Relaxed structures from a DFT study of Ti(CH3C(CH2)CH3)(CH3)Cl2 adsorbed on Al-terminated Al3Ti(110)

They can include metastable forms and reference structures, such as a clean host or a free molecule. Learned potentials proposed many of the starting structures, and made any amorphous part.

A slab (Al66C5Cl2H11Ti19), relaxed in rev-vdW-DF2 with the first 48 atoms held:
103
Lattice="10.842 0 0 -2.7105 12.9145 0 0 0 27.5" pbc="T T F"
Al 1.355 2.152 6
Al 4.066 2.152 6
Al 6.776 2.152 6
Al 9.487 2.152 6
Al -1.355 6.457 6
Al 1.355 6.457 6
Al 4.066 6.457 6
Al 6.776 6.457 6
Al -1.355 10.762 6
Al 1.355 10.762 6
Al 4.066 10.762 6
Al 6.776 10.762 6
Al 0 0 7.355
Ti 2.711 0 7.355
Al 5.421 0 7.355
Ti 8.132 0 7.355
Ti 0 4.305 7.355
Al 2.71 4.305 7.355
Ti 5.421 4.305 7.355
Al 8.132 4.305 7.355
Al 0 8.61 7.355
Ti 2.711 8.61 7.355
Al 5.421 8.61 7.355
Ti 8.131 8.61 7.355
Al 1.355 2.152 8.71
Al 4.066 2.152 8.71
Al 6.776 2.152 8.71
Al 9.487 2.152 8.71
Al -1.355 6.457 8.71
Al 1.355 6.457 8.71
Al 4.066 6.457 8.71
Al 6.776 6.457 8.71
Al -1.355 10.762 8.71
Al 1.355 10.762 8.71
Al 4.066 10.762 8.71
Al 6.776 10.762 8.71
Ti 0 0 10.066
Al 2.711 0 10.066
Ti 5.421 0 10.066
Al 8.132 0 10.066
Al 0 4.305 10.066
Ti 2.71 4.305 10.066
Al 5.421 4.305 10.066
Ti 8.132 4.305 10.066
Ti 0 8.61 10.066
Al 2.711 8.61 10.066
Ti 5.421 8.61 10.066
Al 8.131 8.61 10.066
Al 1.356 2.148 11.41
Al 4.075 2.146 11.395
Al 6.786 2.157 11.368
Al 9.487 2.158 11.373
Al 1.352 6.458 11.411
Al 4.061 6.452 11.405
Al 6.774 6.46 11.411
Al 9.482 6.463 11.415
Al -1.353 10.759 11.418
Al 1.363 10.769 11.376
Al 6.776 10.761 11.359
Al 4.067 10.76 11.45
Ti 8.148 0.007 12.745
Ti 2.698 8.6 12.74
Ti -0.003 4.285 12.792
Ti 5.426 4.278 12.782
Ti 8.123 8.636 12.781
Ti 0.014 12.909 12.789
Al 0 0.002 12.897
Al 2.741 12.897 12.898
Al 2.706 4.25 13.04
Al 8.134 4.335 12.956
Al -0.008 8.638 12.992
Al 5.397 8.608 12.972
Al 6.818 2.149 13.995
Al 9.463 2.154 14.005
Al 6.754 10.764 13.971
Al 4.106 2.143 14.118
Al -1.357 6.465 14.073
Al 1.355 6.454 14.06
Al 4.057 6.451 14.055
Al 6.772 6.457 14.066
Al 1.384 10.758 14.083
Al 1.326 2.09 14.156
Al -1.385 10.807 14.177
Al 4.097 10.766 14.227
Ti 0.135 12.716 15.489
C 1.763 11.04 16.15
C 3.307 10.864 16.16
H 6.589 0.071 16.341
C -1.32 11.051 16.296
Cl 1.079 1.297 16.379
Cl 4.303 1.566 16.392
H 3.173 8.683 16.391
H -1.192 9.966 16.466
H 1.284 10.107 16.503
H -2.357 11.324 16.54
H 4.749 9.364 16.858
C 3.661 9.549 16.866
H 1.489 11.796 16.929
H 5.098 11.841 16.927
C 4.012 12.027 16.861
H -0.704 11.516 17.1
H 3.336 9.583 17.925
H 3.627 12.149 17.894

A slab (Al66C5Cl2H11Ti19), relaxed in rev-vdW-DF2 with the first 48 atoms held:
103
Lattice="10.842 0 0 -2.7105 12.9145 0 0 0 27.5" pbc="T T F"
Al 1.355 2.152 6
Al 4.066 2.152 6
Al 6.776 2.152 6
Al 9.487 2.152 6
Al -1.355 6.457 6
Al 1.355 6.457 6
Al 4.066 6.457 6
Al 6.776 6.457 6
Al -1.355 10.762 6
Al 1.355 10.762 6
Al 4.066 10.762 6
Al 6.776 10.762 6
Al 0 0 7.355
Ti 2.711 0 7.355
Al 5.421 0 7.355
Ti 8.132 0 7.355
Ti 0 4.305 7.355
Al 2.71 4.305 7.355
Ti 5.421 4.305 7.355
Al 8.132 4.305 7.355
Al 0 8.61 7.355
Ti 2.711 8.61 7.355
Al 5.421 8.61 7.355
Ti 8.131 8.61 7.355
Al 1.355 2.152 8.71
Al 4.066 2.152 8.71
Al 6.776 2.152 8.71
Al 9.487 2.152 8.71
Al -1.355 6.457 8.71
Al 1.355 6.457 8.71
Al 4.066 6.457 8.71
Al 6.776 6.457 8.71
Al -1.355 10.762 8.71
Al 1.355 10.762 8.71
Al 4.066 10.762 8.71
Al 6.776 10.762 8.71
Ti 0 0 10.066
Al 2.711 0 10.066
Ti 5.421 0 10.066
Al 8.132 0 10.066
Al 0 4.305 10.066
Ti 2.71 4.305 10.066
Al 5.421 4.305 10.066
Ti 8.132 4.305 10.066
Ti 0 8.61 10.066
Al 2.711 8.61 10.066
Ti 5.421 8.61 10.066
Al 8.131 8.61 10.066
Al 4.071 2.148 11.351
Al 1.357 2.163 11.441
Al 6.776 2.151 11.372
Al 9.49 2.16 11.406
Al 1.356 6.452 11.439
Al 4.072 6.461 11.362
Al 6.776 6.458 11.37
Al 9.487 6.451 11.402
Al -1.352 10.759 11.412
Al 1.356 10.753 11.409
Al 4.07 10.762 11.41
Al 6.783 10.771 11.411
Ti 5.414 4.304 12.744
Ti 2.72 0.008 12.774
Ti 8.13 0.025 12.781
Ti 0.01 4.311 12.795
Ti 2.722 8.592 12.771
Ti 8.13 8.591 12.781
Al 8.12 4.305 12.9
Al 5.427 8.649 12.948
Al 0.005 0.071 13.032
Al 2.718 4.301 12.973
Al 0.002 8.533 13.012
Al 2.716 12.869 12.95
Al 4.103 2.129 13.952
Al 6.746 2.15 14
Al 4.099 6.473 13.977
Al 6.743 6.464 14
Al 9.452 2.212 14.145
Al 9.441 6.391 14.145
Al 1.354 10.739 14.061
Al -1.351 10.763 14.06
Al 4.071 10.761 14.071
Al 6.787 10.773 14.066
Al 1.37 2.182 14.23
Al 1.382 6.42 14.23
Ti 0.291 4.278 15.749
H 2.506 1.861 16.199
H 3.716 4.099 16.18
C 1.394 6.516 16.292
H 0.914 7.511 16.344
C 1.547 2.38 16.378
Cl 9.292 2.645 16.413
Cl 9.241 5.85 16.405
H 2.453 6.63 16.563
H 0.853 1.668 16.845
C 1.792 3.65 17.116
H 0.928 5.95 17.115
C 3.245 4.071 17.177
H 3.37 5.064 17.636
H 3.826 3.357 17.794
H -0.006 3.659 18.414
C 1.088 3.785 18.463
H 1.297 4.761 18.927
H 1.452 3.001 19.155

A slab (Al66C5Cl2H11Ti19), relaxed in rev-vdW-DF2 with the first 48 atoms held:
103
Lattice="10.842 0 0 -2.7105 12.9145 0 0 0 27.5" pbc="T T F"
Al 1.355 2.152 6
Al 4.066 2.152 6
Al 6.776 2.152 6
Al 9.487 2.152 6
Al -1.355 6.457 6
Al 1.355 6.457 6
Al 4.066 6.457 6
Al 6.776 6.457 6
Al -1.355 10.762 6
Al 1.355 10.762 6
Al 4.066 10.762 6
Al 6.776 10.762 6
Al 0 0 7.355
Ti 2.711 0 7.355
Al 5.421 0 7.355
Ti 8.132 0 7.355
Ti 0 4.305 7.355
Al 2.71 4.305 7.355
Ti 5.421 4.305 7.355
Al 8.132 4.305 7.355
Al 0 8.61 7.355
Ti 2.711 8.61 7.355
Al 5.421 8.61 7.355
Ti 8.131 8.61 7.355
Al 1.355 2.152 8.71
Al 4.066 2.152 8.71
Al 6.776 2.152 8.71
Al 9.487 2.152 8.71
Al -1.355 6.457 8.71
Al 1.355 6.457 8.71
Al 4.066 6.457 8.71
Al 6.776 6.457 8.71
Al -1.355 10.762 8.71
Al 1.355 10.762 8.71
Al 4.066 10.762 8.71
Al 6.776 10.762 8.71
Ti 0 0 10.066
Al 2.711 0 10.066
Ti 5.421 0 10.066
Al 8.132 0 10.066
Al 0 4.305 10.066
Ti 2.71 4.305 10.066
Al 5.421 4.305 10.066
Ti 8.132 4.305 10.066
Ti 0 8.61 10.066
Al 2.711 8.61 10.066
Ti 5.421 8.61 10.066
Al 8.131 8.61 10.066
Al 1.351 2.149 11.414
Al 4.067 2.151 11.4
Al 6.778 2.156 11.373
Al 9.478 2.155 11.361
Al 4.065 6.449 11.41
Al -1.352 6.462 11.406
Al 1.359 6.452 11.415
Al 6.776 6.459 11.406
Al -1.358 10.775 11.395
Al 1.354 10.758 11.399
Al 4.066 10.76 11.36
Al 6.777 10.76 11.447
Ti 8.118 0.005 12.745
Ti 2.708 0.008 12.797
Ti -0.006 4.278 12.78
Ti 5.423 4.279 12.784
Ti 2.719 8.619 12.774
Ti 8.146 8.612 12.759
Al 5.427 0.002 12.91
Al 8.129 4.331 12.945
Al 8.105 12.894 12.876
Al 2.71 4.246 13.02
Al 0.008 8.632 13.014
Al 5.442 8.605 12.979
Al 9.445 2.149 13.975
Al 6.805 2.152 14.003
Al 4.079 10.764 13.977
Al 4.106 2.111 14.141
Al -1.344 6.445 14.058
Al 1.361 6.448 14.069
Al 4.063 6.447 14.061
Al 6.779 6.451 14.062
Al -1.361 10.771 14.115
Al 1.395 10.764 14.13
Al 1.312 2.136 14.174
Al 6.73 10.754 14.225
Ti -0.244 12.892 15.493
H -2.253 12.671 15.912
C -1.983 11.589 16.027
H 8.361 8.873 16.181
C 7.49 10.892 16.152
C 1.202 1.88 16.293
Cl 4.25 1.495 16.398
Cl 1.247 11.126 16.432
H 0.119 1.834 16.489
H 1.538 2.918 16.472
H 6.355 12.725 16.595
H 6.709 8.964 16.83
C 7.669 9.502 16.765
H -1.405 11.471 16.978
C 6.552 11.731 17.03
H 1.689 1.31 17.113
H 5.578 11.231 17.156
H 8.077 9.585 17.792
H 6.987 11.878 18.039

A slab (Al66C5Cl2H11Ti19), relaxed in rev-vdW-DF2 with the first 48 atoms held:
103
Lattice="10.842 0 0 -2.7105 12.9145 0 0 0 27.5" pbc="T T F"
Al 1.355 2.152 6
Al 4.066 2.152 6
Al 6.776 2.152 6
Al 9.487 2.152 6
Al -1.355 6.457 6
Al 1.355 6.457 6
Al 4.066 6.457 6
Al 6.776 6.457 6
Al -1.355 10.762 6
Al 1.355 10.762 6
Al 4.066 10.762 6
Al 6.776 10.762 6
Al 0 0 7.355
Ti 2.711 0 7.355
Al 5.421 0 7.355
Ti 8.132 0 7.355
Ti 0 4.305 7.355
Al 2.71 4.305 7.355
Ti 5.421 4.305 7.355
Al 8.132 4.305 7.355
Al 0 8.61 7.355
Ti 2.711 8.61 7.355
Al 5.421 8.61 7.355
Ti 8.131 8.61 7.355
Al 1.355 2.152 8.71
Al 4.066 2.152 8.71
Al 6.776 2.152 8.71
Al 9.487 2.152 8.71
Al -1.355 6.457 8.71
Al 1.355 6.457 8.71
Al 4.066 6.457 8.71
Al 6.776 6.457 8.71
Al -1.355 10.762 8.71
Al 1.355 10.762 8.71
Al 4.066 10.762 8.71
Al 6.776 10.762 8.71
Ti 0 0 10.066
Al 2.711 0 10.066
Ti 5.421 0 10.066
Al 8.132 0 10.066
Al 0 4.305 10.066
Ti 2.71 4.305 10.066
Al 5.421 4.305 10.066
Ti 8.132 4.305 10.066
Ti 0 8.61 10.066
Al 2.711 8.61 10.066
Ti 5.421 8.61 10.066
Al 8.131 8.61 10.066
Al 1.36 2.152 11.414
Al 4.074 2.154 11.414
Al 6.782 2.158 11.409
Al 9.489 2.152 11.409
Al 4.057 6.448 11.428
Al 6.786 6.444 11.385
Al 1.348 6.456 11.365
Al -1.352 10.764 11.361
Al 1.342 10.761 11.366
Al 4.05 10.777 11.421
Al 6.78 10.78 11.405
Al 9.48 6.455 11.452
Ti 2.68 8.612 12.738
Ti 8.117 8.643 12.716
Ti 2.713 0.002 12.772
Ti 8.13 0.002 12.781
Ti 0.02 4.3 12.759
Ti 5.429 4.316 12.758
Al 5.404 8.637 12.841
Al 8.142 4.334 12.933
Al -0.002 0.015 12.988
Al 5.426 0.008 13.006
Al 2.734 4.319 12.998
Al -0.033 8.571 12.956
Al 1.351 6.453 13.98
Al -1.342 10.758 13.974
Al 1.333 10.76 13.984
Al 1.363 2.167 14.07
Al 4.074 2.182 14.07
Al 6.783 2.166 14.062
Al 9.495 2.164 14.064
Al 6.78 6.494 14.094
Al 6.77 10.771 14.141
Al -1.333 6.406 14.209
Al 4.066 6.521 14.185
Al 4.064 10.742 14.175
Ti 5.566 8.417 15.5
C 8.68 6.487 16.137
C 7.151 6.746 16.179
C 4.087 6.863 16.346
H -1.533 8.595 16.282
H 8.465 4.317 16.393
H 4.081 5.761 16.445
Cl 3.838 10.003 16.409
Cl 7.051 10.194 16.427
H 6.634 5.837 16.536
H 3.082 7.246 16.567
H -0.767 4.94 16.82
C 8.997 5.169 16.849
H -0.301 7.423 16.81
C -1.385 7.634 16.795
H 6.948 7.511 16.97
H 4.734 7.183 17.194
H 9.128 7.764 17.846
H 8.692 5.223 17.913
